Relaxed surfaces of Er3CaIr7Si7 (P4/nmm)

Miller indices refer to the conventional cell with roughly a = 4.1 Å, c = 36.7 Å. A slab's termination, or an adsorbate's site, needn't be the most stable one. Unless it was free, the lattice is the bulk crystal's, which may come from another functional.

A (113) slab (8 Ca, 24 Er, 56 Ir and 56 Si atoms), relaxed in r2SCAN with the first 59 atoms held:
144
Lattice="5.7344 0 0 2.8672 37.6799 0 0 0 28.1354" pbc="T T F"
Er 5.734 10.993 11.844
Er 5.734 23.414 11.811
Si 2.867 12.176 12.121
Si 2.867 24.565 12.081
Ir 4.301 30.921 12.099
Ir 7.168 30.921 12.099
Si 2.867 37.278 12.117
Er 2.867 0.762 12.39
Ir 4.301 20.701 12.647
Ir 7.168 20.701 12.647
Si 5.734 1.924 12.662
Ir 1.434 8.277 12.679
Ir 4.301 8.277 12.679
Si 5.734 14.684 12.709
Si 5.734 27.037 12.66
Ca 2.867 15.673 12.941
Er 2.867 28.19 12.931
Si 2.867 4.39 13.24
Si 5.734 29.363 13.206
Ir 4.301 35.716 13.223
Ir 7.168 35.716 13.223
Er 5.734 5.563 13.515
Ca 5.734 18.08 13.505
Si 2.867 19.068 13.737
Si 2.867 6.716 13.786
Ir 1.434 13.052 13.799
Ir 4.301 13.052 13.799
Ir 4.301 25.475 13.767
Ir 7.168 25.475 13.767
Si 2.867 31.828 13.784
Er 5.734 32.991 14.056
Ir 1.434 2.831 14.347
Ir 4.301 2.831 14.347
Si 5.734 21.576 14.325
Si 2.867 34.154 14.329
Si 5.734 9.188 14.365
Er 2.867 10.339 14.635
Er 2.867 22.76 14.602
Si 5.734 11.522 14.912
Si 5.734 23.91 14.872
Ir 4.301 30.267 14.89
Ir 7.168 30.267 14.89
Si 5.734 36.624 14.908
Er 5.734 0.108 15.181
Ir 4.301 20.046 15.439
Ir 7.168 20.046 15.439
Si 2.867 1.27 15.454
Ir 1.434 7.623 15.471
Ir 4.301 7.623 15.471
Si 2.867 14.03 15.5
Si 2.867 26.382 15.452
Ca 5.734 15.019 15.732
Er 5.734 27.535 15.722
Si 5.734 3.735 16.032
Si 2.867 28.708 15.997
Ir 4.301 35.062 16.014
Ir 7.168 35.062 16.014
Er 2.867 4.908 16.307
Ca 2.867 17.425 16.297
Ir 4.306 37.019 7.77
Ir 7.162 37.018 7.77
Si 2.867 33.132 8.173
Ir 4.295 26.799 8.307
Ir 7.174 26.799 8.307
Er 5.734 34.484 8.488
Si 5.734 22.974 8.714
Si 2.867 35.479 8.709
Ir 1.435 4.103 8.9
Ir 4.299 4.103 8.9
Er 2.867 24.284 9.021
Si 2.867 0.264 9.33
Si 5.735 25.283 9.273
Ir 4.313 31.75 9.346
Ir 7.156 31.749 9.346
Er 5.734 1.475 9.383
Ca 5.734 16.092 9.849
Si 2.867 2.578 9.869
Si 2.867 15.166 9.874
Ir 4.305 21.583 9.88
Ir 7.164 21.584 9.881
Si 2.867 27.746 9.857
Ir 1.419 8.887 9.999
Ir 4.316 8.889 10
Er 5.733 28.882 9.985
Si 2.868 30.128 10.31
Si 5.734 5.044 10.437
Er 2.867 6.281 10.49
Ca 2.868 18.903 10.505
Ir 4.295 36.372 10.472
Ir 7.173 36.372 10.471
Si 5.735 19.914 10.829
Si 5.734 7.356 10.975
Ir 4.294 26.151 11.02
Ir 7.175 26.151 11.02
Si 5.734 32.485 11.012
Ir 1.433 13.787 11.085
Ir 4.302 13.787 11.085
Er 2.867 33.629 11.196
Si 2.867 9.84 11.523
Si 5.734 34.825 11.546
Ir 1.432 3.479 11.596
Ir 4.302 3.479 11.596
Si 2.867 22.244 11.558
Si 5.734 18.359 16.499
Si 5.734 6.082 16.581
Ir 1.421 12.439 16.596
Ir 4.314 12.439 16.596
Ir 4.297 24.779 16.613
Ir 7.172 24.778 16.613
Si 5.734 31.121 16.658
Er 2.868 32.187 16.788
Si 5.734 33.47 16.997
Si 2.867 8.527 17.143
Ir 1.434 2.164 17.18
Ir 4.301 2.165 17.18
Si 2.867 20.797 17.219
Er 5.735 21.978 17.33
Er 5.735 9.7 17.453
Si 2.868 23.185 17.586
Ir 4.309 29.487 17.635
Ir 7.16 29.487 17.635
Si 2.868 36.045 17.599
Si 2.867 10.916 17.672
Er 5.735 37.165 17.772
Si 5.735 0.566 18.14
Ir 4.311 19.184 18.17
Ir 7.158 19.184 18.17
Si 5.735 25.794 18.174
Ir 1.426 6.989 18.314
Ir 4.307 6.989 18.314
Er 2.868 26.953 18.332
Si 5.734 13.331 18.384
Si 2.867 3.189 18.733
Ca 2.867 14.233 18.755
Si 5.735 28.056 18.779
Er 5.734 4.318 18.9
Si 2.866 5.382 19.246
Ir 1.405 11.611 19.333
Ir 4.328 11.611 19.333
Ca 5.735 16.857 19.39
Si 2.867 17.784 19.361
Si 5.734 7.937 19.944
Er 2.867 9.126 20.045
Si 5.734 10.185 20.488

A (112) slab (8 Ca, 24 Er, 56 Ir and 56 Si atoms), relaxed in r2SCAN with the first 52 atoms held:
144
Lattice="5.7344 0 0 0 37.1304 0 0 0 26.5197" pbc="T T F"
Ir 1.434 3.98 11.233
Ir 4.301 3.98 11.233
Si 2.867 32.41 11.324
Si 0 15.234 11.541
Er 0 33.589 11.509
Ca 2.867 16.237 11.698
Si 2.867 34.77 11.693
Ir 1.434 26.074 11.785
Ir 4.301 26.074 11.785
Ir 1.434 8.843 11.993
Ir 4.301 8.843 11.993
Si 0 0.146 12.085
Ca 0 18.679 12.08
Si 2.867 19.683 12.237
Er 2.867 1.327 12.27
Si 0 2.506 12.454
Ir 1.434 30.936 12.545
Ir 4.301 30.936 12.545
Si 0 22.228 12.635
Si 2.867 5.008 12.845
Ir 1.434 13.688 12.751
Ir 4.301 13.688 12.751
Er 2.867 23.428 12.822
Er 0 6.199 13.031
Si 0 24.596 13.005
Si 2.867 7.369 13.214
Ir 1.434 35.802 13.306
Ir 4.301 35.802 13.306
Si 2.867 27.105 13.397
Si 0 9.877 13.606
Er 0 28.275 13.58
Er 2.867 11.045 13.789
Si 2.867 29.465 13.766
Ir 1.434 20.786 13.86
Ir 4.301 20.786 13.86
Si 0 12.246 13.976
Ir 1.434 3.537 14.066
Ir 4.301 3.537 14.066
Si 0 31.967 14.157
Er 2.867 33.147 14.342
Si 2.867 14.791 14.374
Ca 0 15.794 14.531
Si 0 34.327 14.526
Ir 1.434 25.631 14.618
Ir 4.301 25.631 14.618
Ir 1.434 8.4 14.826
Ir 4.301 8.4 14.826
Ca 2.867 18.236 14.913
Si 2.867 36.834 14.918
Er 0 0.884 15.102
Si 0 19.24 15.07
Si 2.867 2.064 15.287
Si 2.867 27.98 7.723
Ir 1.422 36.671 7.779
Ir 4.312 36.671 7.779
Si 0 10.738 7.97
Er 0 29.114 8.106
Si 2.867 30.281 8.168
Er 2.867 11.876 8.326
Ir 1.386 21.788 8.329
Ir 4.348 21.788 8.329
Si 0 13.039 8.369
Ir 1.43 4.406 8.511
Ir 4.305 4.406 8.511
Si 0 32.907 8.541
Ca 0 16.582 8.705
Er 2.867 34.241 8.674
Si 2.867 15.712 8.776
Si 0 35.217 8.869
Ca 2.867 19.335 8.986
Ir 1.444 26.661 8.992
Ir 4.291 26.661 8.992
Si 2.867 0.601 9.227
Er 0 1.811 9.222
Ir 1.433 9.397 9.204
Ir 4.301 9.397 9.204
Si 0 20.212 9.366
Si 2.867 2.958 9.588
Ir 1.441 31.412 9.648
Ir 4.293 31.412 9.648
Ir 1.434 14.171 9.844
Ir 4.301 14.171 9.844
Si 2.867 22.725 9.811
Er 0 23.954 9.817
Si 0 5.474 9.978
Er 2.867 6.662 9.996
Si 2.867 25.116 10.103
Si 0 7.854 10.303
Ir 1.438 36.273 10.527
Ir 4.296 36.273 10.527
Si 0 27.542 10.588
Si 2.867 10.304 10.792
Er 2.867 28.703 10.765
Si 0 29.965 10.921
Er 0 11.474 10.954
Si 2.867 12.725 11.135
Ir 1.443 21.233 11.053
Ir 4.292 21.233 11.053
Ir 1.428 30.467 15.324
Ir 4.306 30.467 15.324
Si 2.867 21.747 15.476
Ir 1.442 13.241 15.558
Ir 4.292 13.241 15.558
Si 0 4.541 15.673
Er 0 23 15.657
Si 2.867 24.169 15.818
Er 2.867 5.788 15.859
Si 0 6.945 16.025
Ir 1.442 35.32 16.177
Ir 4.292 35.32 16.177
Si 0 26.619 16.309
Si 2.867 9.367 16.504
Er 2.867 27.808 16.588
Si 0 29.005 16.63
Er 0 10.529 16.792
Si 2.867 11.753 16.803
Ir 1.433 20.303 16.767
Ir 4.301 20.303 16.767
Ir 1.445 3.104 16.958
Ir 4.29 3.104 16.958
Si 2.867 31.526 16.97
Si 0 14.265 17.245
Er 0 32.503 17.163
Si 2.867 33.835 17.323
Ir 1.433 25.076 17.407
Ir 4.301 25.076 17.407
Ir 1.445 7.825 17.622
Ir 4.29 7.825 17.622
Ca 2.867 15.14 17.624
Si 0 36.455 17.642
Er 2.867 0.456 17.735
Si 2.867 18.761 17.835
Ca 0 17.888 17.903
Si 0 1.562 17.988
Ir 1.442 30.085 18.074
Ir 4.292 30.085 18.074
Si 0 21.433 18.244
Ir 1.385 12.69 18.284
Ir 4.35 12.69 18.284
Er 2.867 22.597 18.282
Si 2.867 4.227 18.451
Er 0 5.386 18.511
Si 0 23.736 18.641
Si 2.867 6.518 18.909
